Relaxed structures from a DFT study of the reaction SiHCl* → Si* + HCl(g) (elimination from an adsorbed fragment; the group's Cl leaves with one of its own H atoms) bridging the two atoms of one dimer (Ge and Ge) on otherwise clean Si(001)-2×1, with its top layer of Ge

They can include metastable forms and reference structures, such as a clean host or a free molecule. Learned potentials proposed many of the starting structures, and made any amorphous part.

A slab (ClGe16H33Si97), relaxed in r2SCAN+rVV10 with the first 64 atoms held:
147
Lattice="15.3748 0 0 0 15.3748 0 0 0 25" pbc="T T F"
H 1.922 0.789 6
H 5.766 0.789 6
H 9.609 0.789 6
H 13.453 0.789 6
H 1.922 3.055 6
H 5.766 3.055 6
H 9.609 3.055 6
H 13.453 3.055 6
H 1.922 4.633 6
H 5.766 4.633 6
H 9.609 4.633 6
H 13.453 4.633 6
H 1.922 6.899 6
H 5.766 6.899 6
H 9.609 6.899 6
H 13.453 6.899 6
H 1.922 8.476 6
H 5.766 8.476 6
H 9.609 8.476 6
H 13.453 8.476 6
H 1.922 10.742 6
H 5.766 10.742 6
H 9.609 10.742 6
H 13.453 10.742 6
H 1.922 12.32 6
H 5.766 12.32 6
H 9.609 12.32 6
H 13.453 12.32 6
H 1.922 14.586 6
H 5.766 14.586 6
H 9.609 14.586 6
H 13.453 14.586 6
Si 1.922 1.922 6.968
Si 5.766 1.922 6.968
Si 9.609 1.922 6.968
Si 13.453 1.922 6.968
Si 1.922 5.766 6.968
Si 5.766 5.766 6.968
Si 9.609 5.766 6.968
Si 13.453 5.766 6.968
Si 1.922 9.609 6.968
Si 5.766 9.609 6.968
Si 9.609 9.609 6.968
Si 13.453 9.609 6.968
Si 1.922 13.453 6.968
Si 5.766 13.453 6.968
Si 9.609 13.453 6.968
Si 13.453 13.453 6.968
Si 0 1.922 8.327
Si 3.844 1.922 8.327
Si 7.687 1.922 8.327
Si 11.531 1.922 8.327
Si 0 5.766 8.327
Si 3.844 5.766 8.327
Si 7.687 5.766 8.327
Si 11.531 5.766 8.327
Si 0 9.609 8.327
Si 3.844 9.609 8.327
Si 7.687 9.609 8.327
Si 11.531 9.609 8.327
Si 0 13.453 8.327
Si 3.844 13.453 8.327
Si 7.687 13.453 8.327
Si 11.531 13.453 8.327
Si 3.862 0 9.687
Si 7.64 0 9.687
Si 11.545 0 9.685
Si 15.328 0 9.682
Si 3.888 3.842 9.681
Si 7.67 3.84 9.675
Si 11.582 3.842 9.681
Si 15.358 3.844 9.684
Si 3.859 7.688 9.689
Si 7.649 7.688 9.69
Si 11.548 7.687 9.686
Si 15.32 7.688 9.69
Si 3.89 11.532 9.683
Si 7.669 11.535 9.674
Si 11.583 11.533 9.68
Si 15.358 11.53 9.685
Si 9.625 3.842 10.947
Si 9.625 11.537 10.943
Si 1.902 0 10.964
Si 9.588 0.001 10.97
Si 1.942 3.845 10.964
Si 1.898 7.688 10.967
Si 9.597 7.69 10.979
Si 1.943 11.531 10.965
Si 13.433 0 11.114
Si 5.786 3.833 11.107
Si 13.475 3.846 11.12
Si 5.752 7.687 11.122
Si 13.424 7.687 11.134
Si 5.789 11.536 11.112
Si 13.474 11.527 11.122
Si 5.748 15.372 11.127
Si 1.925 1.923 12.299
Si 9.619 1.931 12.297
Si 1.917 5.765 12.304
Si 9.643 5.751 12.287
Si 1.919 9.61 12.304
Si 9.644 9.631 12.286
Si 9.618 13.447 12.296
Si 1.926 13.453 12.301
Si 5.771 1.923 12.521
Si 13.46 1.92 12.509
Si 5.748 5.751 12.5
Si 13.436 5.758 12.529
Si 5.756 9.618 12.511
Si 13.434 9.615 12.533
Si 5.774 13.447 12.523
Si 13.46 13.455 12.507
Si 7.768 5.765 13.737
Si 0.077 1.791 13.792
Si 7.774 1.788 13.795
Si 3.772 2.052 13.794
Si 11.47 2.052 13.789
Si 3.765 5.633 13.797
Si 11.427 5.638 13.8
Si 0.065 5.892 13.795
Si 0.066 9.478 13.796
Si 7.782 9.605 13.751
Si 3.767 9.74 13.799
Si 11.422 9.745 13.806
Si 3.775 13.321 13.795
Si 11.47 13.326 13.785
Si 0.077 13.579 13.79
Si 7.777 13.576 13.798
Ge 2.912 -0.001 14.601
Ge 10.604 0.001 14.588
Ge 0.932 3.843 14.605
Ge 2.91 7.686 14.607
Ge 0.932 11.527 14.604
Ge 8.697 3.788 14.656
Ge 8.707 11.582 14.674
Ge 11.027 7.691 14.934
Ge 8.2 7.679 15.048
Ge 3.315 3.841 15.411
Ge 11.084 3.835 15.428
Ge 0.524 7.685 15.409
Ge 3.316 11.533 15.412
Ge 11.097 11.549 15.436
Ge 0.529 15.372 15.405
Ge 8.226 15.371 15.399
Si 9.712 7.59 16.846
H 9.639 6.309 17.587
Cl 9.606 9.167 18.154
